Relaxed structures: P21/c LaTaO4(100) on P42/mnm ZnF2(100)

1 cell of LaTaO4(100) on 3 of ZnF2(100), with [010] along [01-1]; the film is strained by +3.5% and −1.9% in the plane and −0.5% along its normal. The learned potential PET-MAD placed the film on the substrate, for up to three pairs of terminations. DFT then relaxed up to 6 Å on each side of the interface, with the rest of the substrate held and the rest of the film rigid, and the same atoms of each slab alone.

The interface (48 F, 12 La, 48 O, 12 Ta and 24 Zn atoms), relaxed in r2SCAN+rVV10:
144
Lattice="3.132 4.683 0 -6.264 4.683 0 0 0 53.76" pbc="T T F"
F -0.003 1.724 6.783
F -3.135 6.407 6.783
F -0.003 6.407 6.783
Zn -1.568 2.306 7.757
Zn -4.7 6.989 7.757
Zn -1.568 6.989 7.757
F -3.133 3.37 8.633
F -0.001 3.37 8.633
F -3.133 8.053 8.633
F -4.697 5.656 9.247
F -1.565 5.656 9.247
F 1.568 5.656 9.247
Zn 0.001 0.006 10.132
Zn -3.131 4.689 10.132
Zn 0.001 4.689 10.132
F -4.696 3.748 11.035
F -1.564 3.747 11.035
F 1.568 3.747 11.035
F 0 1.41 11.57
F -3.132 6.093 11.57
F 0 6.093 11.57
Zn -1.566 2.341 12.476
Zn 1.566 2.341 12.476
Zn -1.566 7.024 12.476
F -3.132 3.265 13.4
F 0 3.265 13.4
F -3.132 7.948 13.4
F -4.698 5.606 13.894
F -1.566 5.606 13.894
F 1.566 5.606 13.894
Zn 0 0 14.818
Zn -3.132 4.683 14.818
Zn 0 4.683 14.818
F -4.698 3.76 15.741
F -1.566 3.759 15.741
F 1.566 3.759 15.741
F 0 1.418 16.236
F -3.132 6.101 16.236
F 0 6.101 16.236
Zn -1.566 2.341 17.159
Zn 1.566 2.341 17.159
Zn -1.566 7.024 17.159
F -3.132 3.265 18.083
F 0 3.265 18.083
F -3.132 7.948 18.083
F -4.698 5.606 18.577
F -1.566 5.606 18.577
F 1.566 5.606 18.577
Zn 0 0 19.501
Zn -3.132 4.683 19.501
Zn 0 4.683 19.501
F -1.6 3.682 20.295
F 1.57 3.694 20.328
F -4.663 3.722 20.394
F 0.021 1.3 20.979
F -3.087 6.046 21.011
F -0.078 5.986 21.107
Zn -1.604 2.333 21.703
Zn -4.636 6.945 21.883
Zn -1.635 7.212 21.979
F 0 3.338 22.313
F -3.219 8.171 22.646
F -3.113 3.421 22.77
F -1.579 1.27 23.372
Zn -0.014 4.769 23.518
F -1.634 5.84 23.456
F -4.705 5.773 23.554
Zn -0.071 0.301 24.41
Zn -3.057 4.4 24.53
F 1.359 3.833 24.638
F -1.124 3.694 24.782
F -1.774 8.299 24.928
O -0.587 0.552 26.33
O -2.665 4.951 26.358
La 0.221 4.637 26.745
O -0.4 6.999 26.948
La -2.778 7.281 26.891
O 1.222 2.467 26.988
Ta 0.14 1.3 28.007
O -1.124 3.048 27.978
Ta -2.908 3.776 27.984
O -4.859 4.506 28.095
O 1.757 4.847 28.809
O -2.341 5.611 28.841
O 0.759 2.072 29.702
O -3.313 2.862 29.681
Ta 1.409 3.85 30.504
O -0.369 4.742 30.516
Ta -1.609 6.338 30.504
O -2.99 7.801 30.452
O 2.042 5.173 31.749
La -1.677 2.906 31.796
La -4.936 5.067 31.815
O -2.593 5.292 31.776
O 0.804 2.797 32.091
O -0.875 7.314 32.11
O -1.125 3.977 33.84
O -2.585 8.827 33.824
La 1.352 3.867 34.137
La -1.653 6.391 34.124
O -3.995 6.159 34.153
O 0.768 6.286 34.19
O 0.061 2.071 35.43
Ta -1.704 2.898 35.434
Ta -4.944 5.09 35.439
O -3.622 3.636 35.461
O -1.172 4.701 36.293
O -3.28 8.658 36.28
O -2.099 1.897 37.084
O -4.212 5.86 37.065
O 0.827 3.799 37.933
Ta -0.438 5.463 37.926
O -1.76 6.909 37.906
Ta -3.676 7.656 37.932
La -0.465 2 39.226
La -3.724 4.161 39.245
O -1.381 4.386 39.205
O -3.01 8.949 39.179
O 0.337 6.408 39.54
O -4.248 6.574 39.521
O 0.087 3.071 41.27
O -1.373 7.921 41.253
O -2.783 5.253 41.582
O 1.98 5.38 41.619
La -0.441 5.485 41.553
La -3.7 7.644 41.567
Ta -3.802 4.221 42.85
Ta -0.536 2.036 42.879
O -2.412 2.724 42.946
O -5.007 5.818 42.866
O 0.062 3.69 43.83
O -1.979 7.724 43.766
O -2.917 4.974 44.403
O -0.886 1 44.515
O -0.486 5.862 45.429
O -4.093 7.563 45.421
Ta -2.32 6.697 45.516
Ta 0.9 4.432 45.567
La -2.344 3.248 45.99
La -5.424 5.682 46.339
O -1.541 8.07 46.545
O -0.138 3.247 46.638
O -2.976 5.551 46.866
O 1.759 5.32 46.986

The strained slab of P21/c LaTaO4(100) alone (12 La, 48 O and 12 Ta atoms), relaxed in r2SCAN+rVV10:
72
Lattice="3.132 4.683 0 -6.264 4.683 0 0 0 34.56" pbc="T T F"
O 2.229 5.24 6.98
O -2.429 5.02 7.1
O 1.001 2.624 7.321
O -0.713 7.176 7.433
La 0.008 4.879 7.606
La -3.06 7.335 7.958
Ta -0.054 1.453 8.4
O -1.302 3.015 8.548
Ta -3.087 3.884 8.459
O -4.923 4.697 8.536
O 1.75 4.886 9.45
O -2.488 5.606 9.561
O 0.804 2.189 10.132
O -3.409 2.857 10.21
O -2.981 7.845 11.003
Ta 1.416 3.84 11.087
O -0.388 4.75 11.081
Ta -1.586 6.335 11.117
O 2.025 5.184 12.349
La -1.694 2.918 12.396
La -4.953 5.079 12.415
O -2.61 5.304 12.376
O 0.787 2.809 12.691
O -0.891 7.326 12.71
O -1.142 3.989 14.44
O -2.601 8.839 14.424
La 1.335 3.879 14.737
La -1.67 6.403 14.724
O -4.011 6.17 14.753
O 0.751 6.298 14.789
O 0.044 2.083 16.03
Ta -1.72 2.91 16.034
Ta -4.961 5.102 16.039
O -3.639 3.647 16.061
O -1.188 4.713 16.893
O -3.297 8.669 16.88
O -2.116 1.909 17.684
O -4.229 5.872 17.665
O 0.81 3.811 18.533
Ta -0.455 5.475 18.526
O -1.777 6.921 18.506
Ta -3.693 7.668 18.532
La -0.482 2.012 19.826
La -3.741 4.173 19.845
O -1.398 4.398 19.805
O -3.027 8.961 19.779
O 0.321 6.42 20.14
O -4.265 6.586 20.121
O 0.07 3.083 21.87
O -1.389 7.933 21.853
O -2.799 5.264 22.182
O 1.964 5.391 22.219
La -0.458 5.497 22.153
La -3.717 7.656 22.167
Ta -3.818 4.233 23.45
Ta -0.552 2.048 23.479
O -2.428 2.736 23.546
O -5.024 5.83 23.466
O 0.045 3.702 24.43
O -1.996 7.736 24.366
O -2.933 4.986 25.003
O -0.903 1.012 25.115
O -0.503 5.874 26.029
O -4.109 7.575 26.021
Ta -2.336 6.709 26.116
Ta 0.884 4.444 26.167
La -2.361 3.26 26.59
La -5.44 5.694 26.939
O -1.558 8.082 27.145
O -0.155 3.258 27.238
O -2.993 5.562 27.466
O 1.743 5.332 27.586
